Relaxed surfaces of CaO2 (Pa-3)

Miller indices refer to the conventional cell with roughly a = 5.4 Å. A slab's termination, or an adsorbate's site, needn't be the most stable one. Unless it was free, the lattice is the bulk crystal's, which may come from another functional.

A (100) slab (8 Ca and 16 O atoms), relaxed in r2SCAN+rVV10:
24
Lattice="5.3927 0 0 0 5.3927 0 0 0 23.9691" pbc="T T F"
O 2.256 2.25 7.64
O 0.44 4.946 7.64
Ca 2.671 0.009 8.006
Ca 0.026 2.705 8.006
O 4.916 0.471 8.372
O 3.173 3.168 8.372
O 2.28 0.417 10.222
O 0.417 3.113 10.222
Ca 2.699 2.691 10.616
Ca 5.39 5.387 10.616
O 4.958 2.251 11.086
O 3.131 4.948 11.086
O 2.262 2.251 12.883
O 0.434 4.948 12.883
Ca 0.003 2.691 13.353
Ca 2.694 5.387 13.353
O 4.976 0.417 13.747
O 3.113 3.113 13.747
O 2.219 0.471 15.597
O 0.477 3.168 15.597
Ca 5.367 0.009 15.963
Ca 2.722 2.705 15.963
O 4.952 2.25 16.329
O 3.137 4.946 16.329

A (210) slab (20 Ca and 40 O atoms), relaxed in r2SCAN+rVV10 with the first 24 atoms held:
60
Lattice="5.3927 0 0 0 12.0584 0 0 0 26.6419" pbc="T T F"
Ca 0 1.206 11.32
Ca 2.696 7.235 11.32
O 3.126 1.014 11.897
O 4.963 7.043 11.897
O 3.126 4.246 12.333
O 4.963 10.276 12.333
Ca 0 4.823 12.526
Ca 2.696 10.853 12.526
O 2.266 5.4 12.718
O 0.43 11.43 12.718
O 0.43 2.604 13.155
O 2.266 8.633 13.155
Ca 2.696 2.412 13.732
Ca 0 8.441 13.732
O 4.963 2.219 14.308
O 3.126 8.249 14.308
O 4.963 5.452 14.745
O 3.126 11.481 14.745
Ca 0 0 14.937
Ca 2.696 6.029 14.937
O 2.266 0.577 15.13
O 0.43 6.606 15.13
O 2.266 3.81 15.566
O 0.43 9.839 15.566
O 3.145 1.037 7.313
O 4.944 7.066 7.313
Ca 5.328 1.379 7.814
Ca 2.761 7.409 7.814
O 2.146 1.807 8.107
O 0.55 7.836 8.107
O 2.344 5.208 8.354
O 0.353 11.237 8.354
Ca 0.06 5.638 8.982
Ca 2.636 11.667 8.982
O 4.976 3.099 9.36
O 3.113 9.128 9.36
O 3.068 5.821 9.513
O 5.021 11.85 9.513
Ca 2.669 3.398 9.856
Ca 0.028 9.427 9.856
O 0.388 3.722 10.447
O 2.308 9.751 10.447
O 2.32 1.175 10.663
O 0.377 7.204 10.663
Ca 5.361 3.639 16.276
Ca 2.728 9.668 16.276
O 4.991 1.233 16.841
O 3.098 7.263 16.841
O 3.038 3.883 16.859
O 5.051 9.912 16.859
Ca 2.638 1.46 17.238
Ca 0.058 7.49 17.238
O 0.385 1.876 17.934
O 0.491 5.309 17.854
O 2.312 7.906 17.934
O 2.206 11.338 17.854
Ca 2.727 5.655 18.395
Ca 5.362 11.685 18.395
O 4.988 5.97 18.856
O 3.101 12 18.856

A (511) slab (40 Ca and 80 O atoms), relaxed in r2SCAN+rVV10 with the first 41 atoms held:
120
Lattice="7.6264 0 0 3.8132 19.814 0 0 0 25.3982" pbc="T T F"
O 7.018 9.423 10.834
O 7.626 12.741 10.789
O 10.141 19.33 10.834
O 5.72 18.745 10.999
O 1.907 0.335 11.496
O 7.626 6.339 11.706
O 8.235 9.657 11.661
O 8.925 19.564 11.661
Ca 1.907 7.705 11.766
Ca 5.72 7.705 11.766
O 3.813 9.072 11.827
Ca 3.813 17.612 11.766
Ca 7.626 17.612 11.766
O 3.205 5.754 11.871
O 6.328 15.661 11.871
O 9.533 15.076 12.037
O 9.533 16.48 12.534
O 3.813 2.67 12.744
O 4.421 5.988 12.699
O 5.112 15.895 12.699
Ca 1.907 4.036 12.804
Ca 5.72 4.036 12.804
Ca 3.813 13.943 12.804
Ca 7.626 13.943 12.804
O 7.018 2.085 12.909
O 7.626 5.403 12.865
O 2.515 11.991 12.909
O 5.72 11.406 13.075
O 5.72 12.811 13.571
O 0.608 2.319 13.737
O 8.925 12.226 13.737
Ca 1.907 0.367 13.842
Ca 5.72 0.367 13.842
Ca 3.813 10.274 13.842
Ca 7.626 10.274 13.842
O 3.813 18.814 13.782
O 3.813 1.733 13.902
O 6.328 8.322 13.947
O 7.018 18.229 13.947
O 1.907 7.737 14.113
O 1.907 9.142 14.609
O 7.363 0.496 7.53
O 6.116 10.012 7.476
O 5.27 13.429 7.56
Ca 1.371 2.221 7.733
O 2.35 10.022 7.749
Ca 6.98 12.151 7.743
O 7.359 3.578 7.844
Ca 3.677 12.035 7.945
Ca 5.749 2.175 8.005
O 3.557 1.477 8.08
O 9.081 10.996 8.463
O 4.329 17.038 8.53
O 4.207 0.221 8.575
O 1.528 6.519 8.589
Ca 4.19 8.673 8.689
Ca 7.984 8.768 8.651
O 5.473 10.668 8.65
O 7.395 16.406 8.65
Ca 10.15 18.547 8.728
O 0.561 0.333 8.779
O 6.122 7.299 8.805
Ca 6.223 18.457 8.763
Ca 5.397 14.916 9.21
Ca 7.177 5.207 9.364
O 2.175 7.503 9.513
O 8.196 17.321 9.527
O 7.48 13.559 9.55
Ca 3.195 5.216 9.722
O 5.057 6.753 9.695
O 3.531 16.507 9.679
O 2.129 3.014 9.797
O 2.968 13.266 9.761
Ca 9.174 15.168 9.76
O 5.278 3.941 10.193
O 5.747 2.529 10.26
O 4.251 13.196 10.526
Ca 3.792 1.457 10.631
O 1.206 3.862 10.606
O 3.793 9.945 10.622
Ca 7.759 1.614 10.782
Ca 5.719 11.358 10.816
Ca 9.529 11.399 10.76
O 5.112 8.575 14.731
O 8.218 18.468 14.737
O 7.25 15.043 14.823
Ca 3.898 6.542 14.936
O 3.299 14.782 14.853
O 11.047 17.902 14.853
O 2.681 4.578 14.991
Ca 9.223 16.394 14.977
O 5.438 3.876 15.096
Ca 7.626 6.727 15.089
Ca 5.341 16.494 15.06
O 1.319 4.833 15.406
O 5.888 5.221 15.485
Ca 7.482 3.132 15.809
O 4.185 11.458 15.794
Ca 6.076 13.114 15.849
Ca 3.617 2.704 15.936
Ca 9.873 12.903 15.872
O 8.041 14.404 15.913
O 6.459 1.044 15.971
O 7.005 11.059 15.993
O 4.173 14.451 15.995
O 2.018 0.747 16.184
O 5.138 1.02 16.518
O 8.349 11.3 16.546
O 1.638 2.008 16.826
O 7.482 8.099 16.831
Ca 5.698 9.29 16.842
O 5.685 17.786 16.795
Ca 3.914 19.033 16.835
O 3.634 7.827 16.913
Ca 9.299 9.249 16.924
Ca 7.508 18.935 16.88
O 3.643 11.126 17.056
O 9.542 17.577 17.067
O 3.707 8.722 17.94
O 9.533 18.544 18.025

A (511) slab (40 Ca and 80 O atoms), relaxed in r2SCAN+rVV10 with the first 41 atoms held:
120
Lattice="7.6264 0 0 3.8132 19.814 0 0 0 25.3982" pbc="T T F"
O 7.018 9.423 10.834
O 7.626 12.741 10.789
O 10.141 19.33 10.834
O 5.72 18.745 10.999
O 1.907 0.335 11.496
O 7.626 6.339 11.706
O 8.235 9.657 11.661
O 8.925 19.564 11.661
Ca 1.907 7.705 11.766
Ca 5.72 7.705 11.766
O 3.813 9.072 11.827
Ca 3.813 17.612 11.766
Ca 7.626 17.612 11.766
O 3.205 5.754 11.871
O 6.328 15.661 11.871
O 9.533 15.076 12.037
O 9.533 16.48 12.534
O 3.813 2.67 12.744
O 4.421 5.988 12.699
O 5.112 15.895 12.699
Ca 1.907 4.036 12.804
Ca 5.72 4.036 12.804
Ca 3.813 13.943 12.804
Ca 7.626 13.943 12.804
O 7.018 2.085 12.909
O 7.626 5.403 12.865
O 2.515 11.991 12.909
O 5.72 11.406 13.075
O 5.72 12.811 13.571
O 0.608 2.319 13.737
O 8.925 12.226 13.737
Ca 1.907 0.367 13.842
Ca 5.72 0.367 13.842
Ca 3.813 10.274 13.842
Ca 7.626 10.274 13.842
O 3.813 18.814 13.782
O 3.813 1.733 13.902
O 6.328 8.322 13.947
O 7.018 18.229 13.947
O 1.907 7.737 14.113
O 1.907 9.142 14.609
O 7.364 0.493 7.529
O 6.12 10.011 7.477
O 5.271 13.43 7.56
Ca 1.37 2.219 7.731
Ca 6.983 12.153 7.746
O 7.356 3.577 7.842
O 2.351 10.022 7.751
Ca 5.749 2.17 8
Ca 3.679 12.037 7.95
O 3.557 1.482 8.077
O 9.082 10.995 8.464
O 4.327 17.035 8.524
O 4.204 0.223 8.57
O 1.53 6.518 8.591
Ca 4.193 8.675 8.689
Ca 7.983 8.772 8.654
O 5.476 10.668 8.65
O 7.39 16.407 8.657
Ca 10.15 18.547 8.728
O 0.56 0.333 8.779
O 6.125 7.298 8.808
Ca 6.221 18.457 8.764
Ca 5.398 14.916 9.212
Ca 7.177 5.203 9.365
O 2.174 7.501 9.511
O 8.198 17.325 9.525
O 7.479 13.562 9.552
Ca 3.199 5.212 9.724
O 5.056 6.755 9.693
O 3.532 16.51 9.679
O 2.131 3.013 9.793
O 2.963 13.27 9.758
Ca 9.174 15.171 9.763
O 5.281 3.94 10.202
O 5.746 2.527 10.256
O 4.248 13.191 10.52
Ca 3.793 1.458 10.634
O 1.208 3.861 10.604
O 3.792 9.944 10.62
Ca 7.759 1.614 10.784
Ca 5.718 11.357 10.819
Ca 9.531 11.401 10.763
O 5.125 8.561 14.738
O 3.237 14.798 14.82
O 7.209 15.079 14.799
O 8.184 18.517 14.768
Ca 3.903 6.543 14.937
O 11.022 17.936 14.874
O 2.683 4.588 14.975
Ca 7.645 6.695 15.047
Ca 9.192 16.439 14.987
Ca 5.329 16.549 15.049
O 5.427 3.867 15.09
O 1.317 4.793 15.403
O 5.895 5.208 15.46
Ca 7.463 3.115 15.814
O 4.07 11.723 15.769
Ca 9.764 12.983 15.838
Ca 6.004 13.136 15.824
Ca 3.594 2.713 15.935
O 7.969 14.428 15.897
O 6.447 1.031 15.989
O 4.132 14.561 15.974
O 6.99 11.057 16.05
O 1.999 0.765 16.189
O 3.821 10.481 16.395
O 5.111 1.053 16.51
O 8.357 11.252 16.546
O 7.585 8.017 16.813
O 5.686 17.82 16.803
O 1.624 2.009 16.855
O 3.728 7.792 16.937
Ca 5.743 9.133 16.891
Ca 1.781 9.174 16.91
Ca 3.88 19.027 16.875
Ca 7.519 18.957 16.931
O 9.52 17.573 17.081
O 3.745 8.517 18.099
O 9.525 18.506 18.083
